Relaxed structures from a DFT study of pyridine adsorbed on Ir(111), with a quarter layer of O in fcc hollows (2×2)

They can include metastable forms and reference structures, such as a clean host or a free molecule. Learned potentials proposed many of the starting structures, and made any amorphous part.

A slab (C5H5Ir64NO4), relaxed in r2SCAN+rVV10 with the first 32 atoms held:
79
Lattice="10.8437 0 0 -5.4218 9.3909 0 0 0 29" pbc="T T F"
Ir 0 1.565 5
Ir 2.711 1.565 5
Ir 5.422 1.565 5
Ir 8.133 1.565 5
Ir -1.355 3.913 5
Ir 1.355 3.913 5
Ir 4.066 3.913 5
Ir 6.777 3.913 5
Ir -2.711 6.261 5
Ir 0 6.261 5
Ir 2.711 6.261 5
Ir 5.422 6.261 5
Ir -4.066 8.608 5
Ir -1.355 8.608 5
Ir 1.355 8.608 5
Ir 4.066 8.608 5
Ir 1.355 0.783 7.213
Ir 4.066 0.783 7.213
Ir 6.777 0.783 7.213
Ir 9.488 0.783 7.213
Ir 0 3.13 7.213
Ir 2.711 3.13 7.213
Ir 5.422 3.13 7.213
Ir 8.133 3.13 7.213
Ir -1.355 5.478 7.213
Ir 1.355 5.478 7.213
Ir 4.066 5.478 7.213
Ir 6.777 5.478 7.213
Ir -2.711 7.826 7.213
Ir 0 7.826 7.213
Ir 2.711 7.826 7.213
Ir 5.422 7.826 7.213
Ir -1.351 2.349 9.376
Ir 1.361 2.345 9.395
Ir 6.78 2.342 9.397
Ir 4.072 2.35 9.381
Ir -2.703 4.691 9.378
Ir 0.001 4.691 9.376
Ir 2.719 4.695 9.38
Ir 5.422 4.693 9.382
Ir -4.064 7.044 9.382
Ir -1.349 7.044 9.396
Ir 4.064 7.045 9.4
Ir 1.359 7.057 9.408
Ir -5.417 9.384 9.38
Ir -2.71 9.385 9.381
Ir 0.01 9.385 9.399
Ir 2.701 9.381 9.408
Ir 0.066 1.599 11.627
Ir 2.659 1.595 11.633
Ir 5.471 1.616 11.62
Ir 8.09 1.607 11.594
Ir 1.359 3.838 11.627
Ir -1.35 3.91 11.559
Ir 4.068 3.914 11.557
Ir 6.781 3.858 11.628
Ir -2.662 6.285 11.629
Ir -0.057 6.277 11.595
Ir 2.771 6.289 11.63
Ir 5.37 6.291 11.636
Ir -1.375 8.541 11.62
Ir 4.072 8.542 11.631
Ir -4.067 8.606 11.556
Ir 1.343 8.616 11.732
O 4.069 0.781 12.842
O 9.513 0.784 12.835
O 1.366 5.456 12.835
O 6.779 5.477 12.851
N 1.194 8.703 13.86
H 7.621 1.118 13.992
H 0.139 6.926 13.994
C 7.097 0.362 14.555
C 0.529 7.76 14.557
C 6.936 0.497 15.921
C 0.331 7.833 15.922
H 7.348 1.373 16.405
H -0.218 7.036 16.407
C 0.828 8.915 16.629
H 0.681 9 17.698

A slab (C5H5Ir64NO4), relaxed in r2SCAN+rVV10 with the first 32 atoms held:
79
Lattice="10.8437 0 0 -5.4218 9.3909 0 0 0 29" pbc="T T F"
Ir 0 1.565 5
Ir 2.711 1.565 5
Ir 5.422 1.565 5
Ir 8.133 1.565 5
Ir -1.355 3.913 5
Ir 1.355 3.913 5
Ir 4.066 3.913 5
Ir 6.777 3.913 5
Ir -2.711 6.261 5
Ir 0 6.261 5
Ir 2.711 6.261 5
Ir 5.422 6.261 5
Ir -4.066 8.608 5
Ir -1.355 8.608 5
Ir 1.355 8.608 5
Ir 4.066 8.608 5
Ir 1.355 0.783 7.213
Ir 4.066 0.783 7.213
Ir 6.777 0.783 7.213
Ir 9.488 0.783 7.213
Ir 0 3.13 7.213
Ir 2.711 3.13 7.213
Ir 5.422 3.13 7.213
Ir 8.133 3.13 7.213
Ir -1.355 5.478 7.213
Ir 1.355 5.478 7.213
Ir 4.066 5.478 7.213
Ir 6.777 5.478 7.213
Ir -2.711 7.826 7.213
Ir 0 7.826 7.213
Ir 2.711 7.826 7.213
Ir 5.422 7.826 7.213
Ir 1.359 2.346 9.394
Ir 4.072 2.345 9.381
Ir 6.783 2.34 9.399
Ir -1.353 2.351 9.382
Ir -2.704 4.691 9.379
Ir -0.002 4.692 9.382
Ir 2.72 4.692 9.371
Ir 5.423 4.69 9.38
Ir -4.061 7.045 9.38
Ir -1.345 7.043 9.399
Ir 4.066 7.043 9.398
Ir 1.359 7.053 9.404
Ir -5.414 9.385 9.372
Ir -2.706 9.387 9.382
Ir 0.017 9.381 9.408
Ir 2.704 9.383 9.405
Ir 0.048 1.596 11.63
Ir 2.625 1.615 11.621
Ir 5.486 1.612 11.621
Ir 8.082 1.605 11.63
Ir -1.355 3.913 11.561
Ir 1.353 3.855 11.63
Ir 4.069 3.906 11.555
Ir 6.779 3.858 11.632
Ir -2.662 6.287 11.632
Ir -0.059 6.286 11.63
Ir 2.767 6.264 11.595
Ir 5.376 6.287 11.627
Ir -1.363 8.528 11.624
Ir -4.059 8.609 11.555
Ir 4.092 8.556 11.597
Ir 1.377 8.597 11.737
O 4.028 0.802 12.802
O 9.489 0.787 12.849
O 1.351 5.475 12.85
O 6.778 5.478 12.854
H 3.287 7.43 13.849
N 1.526 8.523 13.866
H 5.206 0.215 14.15
C 2.548 7.9 14.485
C 0.601 9.112 14.649
C 2.677 7.845 15.86
C 0.669 9.095 16.03
H 3.528 7.325 16.277
H 5.309 0.2 16.59
C 1.723 8.453 16.659
H 1.799 8.427 17.739

A slab (C5H5Ir64NO4), relaxed in r2SCAN+rVV10 with the first 32 atoms held:
79
Lattice="10.8437 0 0 -5.4218 9.3909 0 0 0 29" pbc="T T F"
Ir 0 1.565 5
Ir 2.711 1.565 5
Ir 5.422 1.565 5
Ir 8.133 1.565 5
Ir -1.355 3.913 5
Ir 1.355 3.913 5
Ir 4.066 3.913 5
Ir 6.777 3.913 5
Ir -2.711 6.261 5
Ir 0 6.261 5
Ir 2.711 6.261 5
Ir 5.422 6.261 5
Ir -4.066 8.608 5
Ir -1.355 8.608 5
Ir 1.355 8.608 5
Ir 4.066 8.608 5
Ir 1.355 0.783 7.213
Ir 4.066 0.783 7.213
Ir 6.777 0.783 7.213
Ir 9.488 0.783 7.213
Ir 0 3.13 7.213
Ir 2.711 3.13 7.213
Ir 5.422 3.13 7.213
Ir 8.133 3.13 7.213
Ir -1.355 5.478 7.213
Ir 1.355 5.478 7.213
Ir 4.066 5.478 7.213
Ir 6.777 5.478 7.213
Ir -2.711 7.826 7.213
Ir 0 7.826 7.213
Ir 2.711 7.826 7.213
Ir 5.422 7.826 7.213
Ir 2.719 0.003 9.43
Ir 5.418 0.007 9.429
Ir -1.353 2.345 9.37
Ir 4.066 2.341 9.445
Ir 6.785 2.349 9.405
Ir 1.355 2.35 9.414
Ir 0.011 4.692 9.373
Ir 2.726 4.684 9.395
Ir 5.404 4.678 9.4
Ir 8.129 4.691 9.369
Ir -4.064 7.044 9.379
Ir -1.35 7.04 9.417
Ir 4.069 7.036 9.402
Ir 1.359 7.051 9.383
Ir -5.412 9.386 9.375
Ir 2.703 9.386 9.374
Ir 2.682 1.548 11.604
Ir 0.005 1.58 11.598
Ir 8.148 1.581 11.602
Ir -1.349 3.918 11.554
Ir 1.304 3.907 11.581
Ir 6.837 3.907 11.569
Ir -2.672 6.261 11.607
Ir -0.034 6.277 11.619
Ir 2.763 6.29 11.634
Ir 5.37 6.296 11.638
Ir -4.073 8.6 11.553
Ir -1.373 8.601 11.608
Ir 1.353 8.603 11.557
Ir 4.064 8.559 11.632
Ir 5.493 1.559 11.709
Ir 4.079 3.894 11.668
O 9.494 0.76 12.893
O 1.363 5.512 12.884
O 6.77 5.508 12.88
O -1.642 8.739 13.598
N 2.866 1.526 13.658
C 5.319 1.156 13.813
C 5.514 2.559 13.762
C 3.078 2.869 13.779
C 4.372 3.478 13.796
H 6.489 2.968 14.007
H 2.2 3.486 13.96
C 3.942 0.608 14.119
H 6.134 0.535 14.177
H 4.501 4.434 14.294
H 3.819 0.525 15.213

A slab (C5H5Ir64NO4), relaxed in r2SCAN+rVV10 with the first 32 atoms held:
79
Lattice="10.8437 0 0 -5.4218 9.3909 0 0 0 29" pbc="T T F"
Ir 0 1.565 5
Ir 2.711 1.565 5
Ir 5.422 1.565 5
Ir 8.133 1.565 5
Ir -1.355 3.913 5
Ir 1.355 3.913 5
Ir 4.066 3.913 5
Ir 6.777 3.913 5
Ir -2.711 6.261 5
Ir 0 6.261 5
Ir 2.711 6.261 5
Ir 5.422 6.261 5
Ir -4.066 8.608 5
Ir -1.355 8.608 5
Ir 1.355 8.608 5
Ir 4.066 8.608 5
Ir 1.355 0.783 7.213
Ir 4.066 0.783 7.213
Ir 6.777 0.783 7.213
Ir 9.488 0.783 7.213
Ir 0 3.13 7.213
Ir 2.711 3.13 7.213
Ir 5.422 3.13 7.213
Ir 8.133 3.13 7.213
Ir -1.355 5.478 7.213
Ir 1.355 5.478 7.213
Ir 4.066 5.478 7.213
Ir 6.777 5.478 7.213
Ir -2.711 7.826 7.213
Ir 0 7.826 7.213
Ir 2.711 7.826 7.213
Ir 5.422 7.826 7.213
Ir 5.432 0.004 9.431
Ir 1.355 2.346 9.405
Ir 4.077 2.347 9.391
Ir 6.791 2.346 9.405
Ir 9.487 2.342 9.381
Ir -2.707 4.688 9.376
Ir -0.001 4.694 9.374
Ir 2.72 4.69 9.38
Ir 5.425 4.691 9.383
Ir -4.061 7.042 9.384
Ir -1.348 7.047 9.424
Ir 4.066 7.042 9.402
Ir 1.357 7.057 9.404
Ir -5.415 9.386 9.375
Ir -2.69 9.376 9.413
Ir 2.695 9.382 9.412
Ir 2.689 1.582 11.549
Ir 0.047 1.591 11.625
Ir 5.422 1.609 11.604
Ir 8.108 1.596 11.622
Ir -1.353 3.902 11.564
Ir 1.353 3.859 11.631
Ir 4.062 3.888 11.555
Ir 6.793 3.882 11.625
Ir -0.037 6.225 11.598
Ir -2.686 6.257 11.61
Ir 2.762 6.274 11.624
Ir 5.378 6.289 11.637
Ir -4.042 8.618 11.555
Ir -1.356 8.59 11.599
Ir 4.08 8.554 11.614
Ir 1.328 8.604 11.679
O 9.502 0.777 12.864
O 1.37 5.474 12.872
O 6.765 5.485 12.88
H 5.385 1.69 13.191
O -1.24 8.567 13.625
N 1.089 8.499 13.754
H 3.129 8.39 14.072
C -0.154 8.504 14.32
C 2.17 8.401 14.567
C -0.291 8.43 15.724
C 2.082 8.322 15.933
H -1.299 8.44 16.115
H 2.989 8.248 16.515
C 0.816 8.341 16.525
H 0.707 8.281 17.601

A slab (C5H5Ir64NO4), relaxed in rev-vdW-DF2 with the first 32 atoms held:
79
Lattice="10.9141 0 0 -5.4571 9.4519 0 0 0 29.1885" pbc="T T F"
Ir 0 1.575 5.033
Ir 2.729 1.575 5.033
Ir 5.457 1.575 5.033
Ir 8.186 1.575 5.033
Ir -1.364 3.938 5.033
Ir 1.364 3.938 5.033
Ir 4.092 3.938 5.033
Ir 6.821 3.938 5.033
Ir -2.729 6.302 5.033
Ir 0 6.302 5.033
Ir 2.729 6.302 5.033
Ir 5.457 6.302 5.033
Ir -4.092 8.664 5.033
Ir -1.364 8.664 5.033
Ir 1.364 8.664 5.033
Ir 4.092 8.664 5.033
Ir 1.364 0.788 7.26
Ir 4.092 0.788 7.26
Ir 6.821 0.788 7.26
Ir 9.55 0.788 7.26
Ir 0 3.15 7.26
Ir 2.729 3.15 7.26
Ir 5.457 3.15 7.26
Ir 8.186 3.15 7.26
Ir -1.364 5.514 7.26
Ir 1.364 5.514 7.26
Ir 4.092 5.514 7.26
Ir 6.821 5.514 7.26
Ir -2.729 7.877 7.26
Ir 0 7.877 7.26
Ir 2.729 7.877 7.26
Ir 5.457 7.877 7.26
Ir -1.36 2.364 9.437
Ir 4.098 2.365 9.443
Ir -2.723 4.723 9.44
Ir 0.001 4.722 9.437
Ir 2.735 4.726 9.441
Ir 5.457 4.725 9.443
Ir -4.092 7.089 9.443
Ir -5.454 9.446 9.441
Ir -2.728 9.447 9.442
Ir 1.369 2.36 9.463
Ir 6.824 2.358 9.464
Ir -1.359 7.09 9.464
Ir 1.367 7.104 9.47
Ir 4.09 7.09 9.467
Ir 0.01 9.446 9.461
Ir 2.717 9.442 9.47
Ir -1.36 3.936 11.634
Ir 4.094 3.94 11.631
Ir -4.094 8.662 11.631
Ir 0.061 1.608 11.7
Ir 2.681 1.603 11.706
Ir 5.499 1.624 11.692
Ir 8.149 1.615 11.665
Ir 1.367 3.87 11.7
Ir 6.824 3.889 11.701
Ir -2.684 6.324 11.701
Ir -0.052 6.313 11.665
Ir 2.784 6.327 11.703
Ir 5.41 6.329 11.709
Ir -1.385 8.604 11.692
Ir 4.098 8.603 11.703
Ir 1.351 8.672 11.807
O 4.095 0.786 12.937
O 9.577 0.788 12.929
O 1.377 5.49 12.929
O 6.824 5.512 12.945
N 1.202 8.758 13.948
H 7.67 1.123 14.079
H 0.139 6.972 14.08
C 7.146 0.359 14.647
C 0.536 7.809 14.647
C 6.991 0.489 16.02
C 0.346 7.878 16.02
H 7.409 1.369 16.508
H -0.205 7.075 16.509
C 0.85 8.962 16.731
H 0.709 9.043 17.809

A slab (C5H5Ir64NO4), relaxed in vdW-DF2 with the first 32 atoms held:
79
Lattice="11.2731 0 0 -5.6365 9.7628 0 0 0 30.1484" pbc="T T F"
Ir 0 1.627 5.198
Ir 2.818 1.627 5.198
Ir 5.637 1.627 5.198
Ir 8.455 1.627 5.198
Ir -1.409 4.068 5.198
Ir 1.409 4.068 5.198
Ir 4.227 4.068 5.198
Ir 7.045 4.068 5.198
Ir -2.818 6.509 5.198
Ir 0 6.509 5.198
Ir 2.818 6.509 5.198
Ir 5.637 6.509 5.198
Ir -4.227 8.949 5.198
Ir -1.409 8.949 5.198
Ir 1.409 8.949 5.198
Ir 4.227 8.949 5.198
Ir 1.409 0.814 7.499
Ir 4.227 0.814 7.499
Ir 7.045 0.814 7.499
Ir 9.864 0.814 7.499
Ir 0 3.254 7.499
Ir 2.818 3.254 7.499
Ir 5.637 3.254 7.499
Ir 8.455 3.254 7.499
Ir -1.409 5.695 7.499
Ir 1.409 5.695 7.499
Ir 4.227 5.695 7.499
Ir 7.045 5.695 7.499
Ir -2.818 8.136 7.499
Ir 0 8.136 7.499
Ir 2.818 8.136 7.499
Ir 5.637 8.136 7.499
Ir -1.408 2.44 9.741
Ir 4.232 2.441 9.745
Ir -2.811 4.876 9.737
Ir -0.001 4.879 9.736
Ir 2.827 4.88 9.74
Ir 5.637 4.881 9.742
Ir -4.228 7.323 9.742
Ir -5.633 9.758 9.74
Ir -2.817 9.759 9.74
Ir 1.412 2.441 9.766
Ir 7.043 2.435 9.763
Ir -1.406 7.325 9.758
Ir 1.41 7.335 9.775
Ir 4.22 7.325 9.767
Ir 0.015 9.754 9.766
Ir 2.806 9.755 9.782
Ir -1.403 4.061 12.003
Ir 4.234 4.067 12.002
Ir -4.226 8.951 12
Ir 0.12 1.695 12.1
Ir 2.731 1.689 12.111
Ir 5.725 1.696 12.11
Ir 8.355 1.705 12.078
Ir 1.418 3.969 12.11
Ir 7.048 3.98 12.11
Ir -0.102 6.541 12.063
Ir 2.917 6.547 12.109
Ir -2.74 6.55 12.102
Ir 5.552 6.555 12.114
Ir -1.433 8.842 12.078
Ir 4.243 8.827 12.094
Ir 1.405 8.944 12.206
O 9.892 0.828 13.206
O 4.23 0.81 13.25
O 1.406 5.695 13.257
O 7.047 5.697 13.279
H -0.363 7.654 14.499
N 1.293 8.914 14.453
H 8.582 0.397 14.695
C 0.328 8.215 15.108
C 2.173 9.62 15.213
C 0.208 8.206 16.494
C 2.107 9.653 16.604
H -0.588 7.628 16.944
H 8.476 0.473 17.144
C 1.108 8.939 17.266
H 1.036 8.952 18.346

A slab (C5H5Ir64NO4), relaxed in rev-vdW-DF2 with the first 32 atoms held:
79
Lattice="10.9141 0 0 -5.4571 9.4519 0 0 0 29.1885" pbc="T T F"
Ir 0 1.575 5.033
Ir 2.729 1.575 5.033
Ir 5.457 1.575 5.033
Ir 8.186 1.575 5.033
Ir -1.364 3.938 5.033
Ir 1.364 3.938 5.033
Ir 4.092 3.938 5.033
Ir 6.821 3.938 5.033
Ir -2.729 6.302 5.033
Ir 0 6.302 5.033
Ir 2.729 6.302 5.033
Ir 5.457 6.302 5.033
Ir -4.092 8.664 5.033
Ir -1.364 8.664 5.033
Ir 1.364 8.664 5.033
Ir 4.092 8.664 5.033
Ir 1.364 0.788 7.26
Ir 4.092 0.788 7.26
Ir 6.821 0.788 7.26
Ir 9.55 0.788 7.26
Ir 0 3.15 7.26
Ir 2.729 3.15 7.26
Ir 5.457 3.15 7.26
Ir 8.186 3.15 7.26
Ir -1.364 5.514 7.26
Ir 1.364 5.514 7.26
Ir 4.092 5.514 7.26
Ir 6.821 5.514 7.26
Ir -2.729 7.877 7.26
Ir 0 7.877 7.26
Ir 2.729 7.877 7.26
Ir 5.457 7.877 7.26
Ir 9.548 2.357 9.442
Ir -2.726 4.72 9.439
Ir -0.001 4.725 9.436
Ir 2.736 4.721 9.441
Ir 5.46 4.722 9.444
Ir -4.089 7.088 9.445
Ir -5.451 9.447 9.437
Ir 5.465 0.005 9.492
Ir 1.362 2.362 9.468
Ir 4.102 2.362 9.451
Ir 6.835 2.362 9.471
Ir -1.358 7.093 9.489
Ir 1.365 7.104 9.465
Ir 4.092 7.088 9.468
Ir -2.707 9.438 9.473
Ir 2.711 9.443 9.474
Ir 2.707 1.592 11.625
Ir -1.363 3.929 11.638
Ir 4.087 3.915 11.63
Ir -4.07 8.675 11.629
Ir 0.043 1.6 11.697
Ir 5.456 1.62 11.677
Ir 8.166 1.605 11.694
Ir 1.362 3.888 11.703
Ir 6.835 3.911 11.697
Ir -2.707 6.298 11.682
Ir -0.033 6.264 11.67
Ir 2.776 6.314 11.696
Ir 5.416 6.328 11.711
Ir -1.366 8.648 11.675
Ir 4.106 8.615 11.684
Ir 1.335 8.661 11.755
O 9.565 0.782 12.955
O 1.38 5.509 12.963
O 6.808 5.521 12.969
H 5.427 1.708 13.279
O -1.252 8.63 13.711
N 1.092 8.562 13.841
H 3.143 8.458 14.164
C -0.158 8.566 14.409
C 2.175 8.467 14.66
C -0.298 8.49 15.818
C 2.084 8.388 16.032
H -1.313 8.496 16.211
H 2.996 8.316 16.62
C 0.813 8.402 16.625
H 0.701 8.34 17.708

A slab (C5H5Ir64NO4), relaxed in vdW-DF2 with the first 32 atoms held:
79
Lattice="11.2731 0 0 -5.6365 9.7628 0 0 0 30.1484" pbc="T T F"
Ir 0 1.627 5.198
Ir 2.818 1.627 5.198
Ir 5.637 1.627 5.198
Ir 8.455 1.627 5.198
Ir -1.409 4.068 5.198
Ir 1.409 4.068 5.198
Ir 4.227 4.068 5.198
Ir 7.045 4.068 5.198
Ir -2.818 6.509 5.198
Ir 0 6.509 5.198
Ir 2.818 6.509 5.198
Ir 5.637 6.509 5.198
Ir -4.227 8.949 5.198
Ir -1.409 8.949 5.198
Ir 1.409 8.949 5.198
Ir 4.227 8.949 5.198
Ir 1.409 0.814 7.499
Ir 4.227 0.814 7.499
Ir 7.045 0.814 7.499
Ir 9.864 0.814 7.499
Ir 0 3.254 7.499
Ir 2.818 3.254 7.499
Ir 5.637 3.254 7.499
Ir 8.455 3.254 7.499
Ir -1.409 5.695 7.499
Ir 1.409 5.695 7.499
Ir 4.227 5.695 7.499
Ir 7.045 5.695 7.499
Ir -2.818 8.136 7.499
Ir 0 8.136 7.499
Ir 2.818 8.136 7.499
Ir 5.637 8.136 7.499
Ir 9.857 2.432 9.747
Ir -0.004 4.885 9.737
Ir 2.826 4.877 9.741
Ir 5.639 4.878 9.744
Ir 8.458 4.873 9.739
Ir -4.225 7.32 9.746
Ir -5.63 9.757 9.738
Ir 5.651 0.008 9.798
Ir 1.4 2.442 9.768
Ir 4.238 2.439 9.751
Ir 7.056 2.441 9.77
Ir -1.405 7.33 9.792
Ir 1.408 7.339 9.773
Ir 4.222 7.323 9.77
Ir -2.79 9.745 9.779
Ir 2.798 9.753 9.785
Ir 2.791 1.646 12
Ir -1.405 4.047 12.011
Ir 4.218 4.04 12
Ir -4.199 8.961 12.002
Ir 0.099 1.675 12.107
Ir 5.627 1.685 12.083
Ir 8.371 1.694 12.095
Ir 1.411 3.96 12.116
Ir 7.057 3.996 12.104
Ir -2.756 6.519 12.083
Ir -0.091 6.482 12.062
Ir 2.909 6.547 12.106
Ir 5.554 6.556 12.118
Ir 4.244 8.843 12.089
Ir -1.41 8.926 12.057
Ir 1.369 8.952 12.147
O 9.87 0.802 13.254
O 1.425 5.691 13.278
O 7.026 5.706 13.301
H 5.53 1.743 13.691
O -1.268 8.901 14.158
N 1.092 8.89 14.307
H 3.142 8.883 14.662
C -0.17 8.876 14.869
C 2.178 8.861 15.141
C -0.314 8.83 16.285
C 2.076 8.817 16.517
H -1.322 8.818 16.675
C 0.796 8.801 17.101
H 2.977 8.799 17.113
H 0.681 8.766 18.177
